Relaxed surfaces of BiRhTeO6 (P-31c)

Miller indices refer to the conventional cell with roughly a = 5.2 Å, c = 10.0 Å. A slab's termination, or an adsorbate's site, needn't be the most stable one. Unless it was free, the lattice is the bulk crystal's, which may come from another functional.

A (0001) slab (8 Bi, 48 O, 8 Rh and 8 Te atoms), relaxed in r2SCAN:
72
Lattice="5.2398 0 0 0 9.0755 0 0 0 34.3508" pbc="T T F"
Bi 0.014 0.018 7.63
O 1.876 0.03 8.628
O 4.241 1.586 8.638
O 1.663 2.742 8.618
O 4.577 4.559 8.621
O 1.61 6.283 8.564
O 4.321 7.481 8.595
Te 0.054 5.98 9.629
Rh 0.018 3.024 9.719
Rh 2.605 7.568 9.7
Te 2.581 1.578 9.796
O 3.674 6.201 10.738
O 3.344 0.105 10.776
O 0.959 1.57 10.839
O 3.499 2.916 10.811
O 0.751 4.558 10.79
O 0.93 7.359 10.772
Bi 2.636 4.62 12.168
Bi 0.007 9.007 12.238
O 4.379 1.665 13.586
O 1.665 2.937 13.585
O 4.547 4.487 13.603
O 1.665 6.244 13.629
O 4.192 7.419 13.63
O 1.906 9.021 13.609
Rh 2.652 1.517 14.663
Te 0.04 3.027 14.656
Rh 5.211 6.048 14.714
Te 2.586 7.563 14.722
O 0.954 1.699 15.746
O 3.666 2.894 15.744
O 0.722 4.483 15.766
O 3.484 6.202 15.792
O 0.962 7.471 15.792
O 3.323 9.022 15.77
Bi 5.239 0.045 17.191
Bi 2.621 4.492 17.159
O 1.898 0.054 18.585
O 4.194 1.644 18.607
O 1.666 2.839 18.605
O 4.537 4.591 18.581
O 1.658 6.143 18.559
O 4.375 7.412 18.559
Te 0.034 6.05 19.629
Rh 2.648 7.565 19.637
Te 2.58 1.511 19.695
Rh 5.208 3.021 19.688
O 3.313 0.05 20.748
O 0.714 4.593 20.742
O 3.668 6.195 20.721
O 0.955 7.369 20.722
O 0.955 1.6 20.766
O 3.481 2.873 20.765
Bi 2.613 4.607 22.113
Bi 5.224 8.993 22.183
O 4.36 1.622 23.54
O 1.661 2.967 23.511
O 4.515 4.433 23.575
O 1.69 6.254 23.578
O 4.185 7.412 23.613
O 1.869 9.056 23.561
Rh 2.602 1.514 24.632
Te 0.039 2.96 24.555
Rh 0.015 6.045 24.651
Te 2.565 7.634 24.722
O 0.957 1.795 25.733
O 3.619 2.951 25.712
O 0.744 4.507 25.722
O 3.283 9.055 25.73
O 3.539 6.132 25.756
O 1.01 7.33 25.787
Bi 2.606 4.52 26.721

A (0001) slab (4 Bi, 24 O, 4 Rh and 4 Te atoms), relaxed in r2SCAN with the first 18 atoms held:
36
Lattice="5.2398 0 0 -2.6199 4.5378 0 0 0 32.9447" pbc="T T F"
O 1.91 0.054 12.203
O 4.238 1.627 12.203
O 1.712 2.856 12.203
Te 2.62 1.513 13.283
Rh 0 3.025 13.283
O 3.329 0.054 14.363
O 1.002 1.627 14.363
O 3.528 2.856 14.363
Bi 0 0 15.769
O -0.908 1.682 17.175
O 1.618 2.911 17.175
O -0.71 4.483 17.175
Rh 2.62 1.513 18.256
Te 0 3.025 18.256
O 0.908 1.682 19.336
O -1.618 2.911 19.336
O 0.71 4.483 19.336
Bi 0 0 20.742
O 1.973 0.018 7.279
O 4.238 1.699 7.279
O 1.649 2.821 7.279
Te 0 3.025 8.224
Rh 2.62 1.513 8.336
O 0.911 1.68 9.416
O -1.62 2.908 9.416
O 0.709 4.487 9.416
Bi 0 0 10.694
O -0.961 1.673 22.172
O 1.652 2.869 22.172
O -0.691 4.534 22.172
Te 2.62 1.513 23.199
Rh 0 3.025 23.367
O 0.8 1.615 24.56
O -1.621 3.038 24.56
O 0.821 4.423 24.56
Bi 0 0 25.591

A (10-12) slab (8 Bi, 48 O, 8 Rh and 8 Te atoms), relaxed in r2SCAN:
72
Lattice="5.2398 0 0 0 13.4639 0 0 0 26.92" pbc="T T F"
O 4.18 3.732 7.311
O 1.578 10.309 7.372
O 0.714 13.02 7.663
O 3.234 6.357 7.794
Rh 5.212 11.267 8.033
O 1.634 2.924 8.087
Te 2.697 4.592 8.125
O 4.156 9.472 8.206
Bi 2.427 0.451 8.316
Bi 5.159 7.402 8.463
O 0.923 5.258 8.704
O 3.423 11.938 8.792
Rh 0.018 3.515 9.016
Te 2.549 10.188 8.991
O 4.59 1.642 9.42
O 1.826 8.42 9.422
O 0.921 11.099 9.716
O 3.51 4.329 9.826
O 1.769 0.527 10.476
O 4.446 7.258 10.536
O 0.853 3.183 10.84
O 3.301 10.012 10.793
Te 0.119 1.392 11.135
Rh 2.688 8.126 11.203
O 1.722 6.35 11.547
O 4.485 13.129 11.486
Bi 2.634 4.154 11.938
Bi 5.204 10.991 11.852
O 3.786 2.081 12.067
O 1.03 8.781 12.103
Rh 2.731 0.369 12.285
Te 0.105 7.094 12.329
O 4.576 5.349 12.686
O 1.885 12.037 12.749
O 1.07 1.332 12.828
O 3.743 7.999 12.927
O 4.117 10.982 13.993
O 1.549 4.185 14.092
O 3.284 0.168 14.234
O 0.735 6.943 14.171
Rh 5.129 5.148 14.635
Te 2.515 11.887 14.591
O 1.59 10.199 14.817
O 4.074 3.435 14.853
Bi 5.226 1.363 14.982
Bi 2.655 7.99 15.068
O 3.375 5.851 15.434
O 0.898 12.63 15.373
Rh 5.172 10.855 15.717
Te 2.501 4.125 15.785
O 1.767 2.333 16.08
O 4.559 8.968 16.127
O 0.851 4.99 16.444
O 3.414 11.723 16.384
O 4.35 1.188 17.094
O 1.699 7.881 17.204
O 3.269 3.875 17.5
O 0.794 10.56 17.498
Rh 2.602 2.001 17.904
Te 0.071 8.792 17.929
O 4.437 7.043 18.128
O 1.697 0.258 18.216
Bi 2.7 11.578 18.457
Bi 0.192 5.066 18.604
O 3.703 9.509 18.714
Te 5.163 0.924 18.795
O 0.986 2.592 18.833
Rh 2.647 7.714 18.887
O 4.626 12.623 19.126
O 1.906 5.96 19.257
O 1.041 8.671 19.548
O 3.68 1.784 19.609

A (10-13) slab (8 Bi, 48 O, 8 Rh and 8 Te atoms), relaxed in r2SCAN with the first 28 atoms held:
72
Lattice="5.2398 0 0 2.6199 16.8592 0 0 0 24.9602" pbc="T T F"
Bi 2.62 9.531 10.456
O 6.857 11.674 10.632
O 3.329 15.343 10.627
Rh 2.62 13.44 10.679
O 6.148 6.395 11.006
O 4.238 2.449 11.213
O 4.53 10.404 11.56
Te 5.24 12.219 11.572
O 6.148 13.941 11.651
Bi 5.24 16.129 11.795
O 1.712 1.457 11.938
Te 2.62 3.179 12.018
O 3.329 4.994 12.03
O 3.622 12.949 12.376
O 1.712 9.003 12.584
Rh 5.24 1.957 12.91
O 4.53 0.055 12.962
O 1.002 3.723 12.958
Bi 5.24 5.867 13.133
O 4.238 8.01 13.309
O 5.949 11.679 13.304
Rh 5.24 9.776 13.356
O 3.528 2.731 13.683
O 4.238 15.644 13.89
O 1.91 6.74 14.237
Te 2.62 8.555 14.249
O 3.528 10.277 14.328
Bi 2.62 12.464 14.472
O 6.883 16.329 7.297
O 4.683 7.62 7.613
O 5.913 11.16 7.587
Rh 5.063 9.482 7.9
O 4.23 15.356 7.945
Bi 5.341 13.131 7.959
Rh 2.672 0.283 8.135
O 3.348 2.074 8.183
O 3.475 10.158 8.468
O 1.607 6.084 8.56
O 7.15 13.999 8.879
Te 2.652 15.904 8.856
O 0.884 0.774 9.031
Bi 5.036 2.875 9.092
O 4.26 5.102 9.223
Te 5.241 6.791 9.286
O 5.876 8.729 9.468
O 6.235 16.594 9.723
O 4.353 12.702 9.872
Rh 2.583 5.616 10.216
O 3.592 7.379 10.21
O 1.904 3.719 10.324
O 6.937 14.664 14.587
O 0.747 1.35 14.654
Te 2.66 16.359 14.72
O 6.199 9.263 15.065
O 4.323 5.414 15.184
O 3.642 0.092 15.609
Rh 5.25 15.162 15.62
Bi 2.711 2.133 15.692
O 4.436 13.307 15.744
O 1.682 4.337 16.003
O 3.321 8.051 16.03
Rh 2.598 6.071 16.081
O 3.6 16.027 16.337
O 6.882 11.97 16.431
O 4.62 3.039 16.745
Te 5.156 4.824 16.787
Bi 5.132 8.969 16.953
O 4.406 10.841 17.038
O 6.197 6.467 17.094
Te 5.4 12.669 17.326
O 6.023 14.555 17.26
O 3.648 5.539 17.726

A (11-24) slab (12 Bi, 72 O, 12 Rh and 12 Te atoms), relaxed in r2SCAN:
108
Lattice="9.0755 0 0 0 14.4475 0 0 0 24.0676" pbc="T T F"
O 4.451 6.358 7.237
O 4.625 13.581 7.237
O 7.325 6.545 7.336
O 1.751 13.769 7.336
O 1.773 6.632 7.43
O 7.302 13.856 7.43
Rh 5.985 5.084 7.541
Rh 3.091 12.307 7.541
O 7.324 3.671 7.617
O 1.644 3.782 7.624
O 1.751 10.895 7.617
O 7.432 11.006 7.624
O 4.421 3.827 7.667
Te 2.918 5.12 7.728
O 4.655 11.051 7.667
Te 6.157 12.344 7.728
Bi 4.723 1.38 7.755
Bi 4.352 8.603 7.755
O 0.066 1.067 8.929
O 9.009 8.291 8.929
Bi 8.867 3.512 8.996
Bi 0.209 10.736 8.996
O 3.039 1.203 9.086
Te 7.553 7.041 9.148
O 6.036 8.426 9.086
Te 1.523 14.265 9.148
O 6.178 1.299 9.318
O 2.898 8.523 9.318
O 6.201 5.586 9.388
Rh 1.485 7.053 9.361
O 2.875 12.81 9.388
Rh 7.591 14.277 9.361
O 2.956 5.594 9.578
O 8.998 5.793 9.561
O 6.119 12.817 9.578
O 0.078 13.016 9.561
O 4.623 2.987 10.882
O 1.68 3.13 10.937
O 4.453 10.211 10.882
O 7.396 10.354 10.937
O 7.375 3.186 11.03
O 1.701 10.41 11.03
O 1.714 0.203 11.061
Rh 3.089 1.692 11.084
O 7.362 7.427 11.061
Rh 5.986 8.916 11.084
O 7.492 0.375 11.34
Te 6.097 1.756 11.286
Bi 4.642 5.312 11.267
O 1.583 7.599 11.34
Te 2.978 8.98 11.286
Bi 4.433 12.535 11.267
O 4.675 0.452 11.464
O 4.401 7.676 11.464
O 0.137 4.871 12.604
O 8.938 12.095 12.604
O 2.955 4.948 12.727
O 6.121 12.172 12.727
Bi 0.104 0.012 12.801
Te 1.559 3.567 12.782
Bi 8.971 7.236 12.801
Te 7.516 10.791 12.782
O 2.837 2.137 13.037
Rh 7.627 3.631 12.984
O 6.251 5.121 13.007
O 6.238 9.361 13.037
Rh 1.449 10.855 12.984
O 2.824 12.344 13.007
O 6.218 2.194 13.13
O 2.858 9.417 13.13
O 0.085 2.337 13.185
O 8.99 9.56 13.185
O 4.615 6.755 14.507
O 1.581 6.954 14.49
O 4.46 13.978 14.507
O 7.494 14.177 14.49
O 1.64 4.024 14.749
Rh 3.053 5.494 14.707
O 7.412 6.961 14.68
O 7.436 11.248 14.749
Rh 6.022 12.718 14.707
O 1.663 14.185 14.68
Te 6.061 5.506 14.919
Te 3.015 12.73 14.919
O 7.577 4.121 14.981
O 1.498 11.345 14.981
Bi 4.329 1.811 15.072
O 4.604 4.257 15.139
Bi 4.746 9.035 15.072
O 4.471 11.48 15.139
Te 7.456 0.203 16.34
Bi 0.185 3.944 16.313
Te 1.62 7.427 16.34
Bi 8.89 11.168 16.313
O 6.181 1.541 16.444
O 8.958 1.497 16.4
O 0.117 8.72 16.4
O 2.894 8.765 16.444
Rh 1.447 0.24 16.527
O 2.787 1.652 16.451
Rh 7.629 7.464 16.527
O 6.289 8.876 16.451
O 2.764 5.915 16.637
O 6.311 13.139 16.637
O 6.288 6.002 16.732
O 2.787 13.226 16.732
O 0.087 6.19 16.831
O 8.988 13.413 16.831
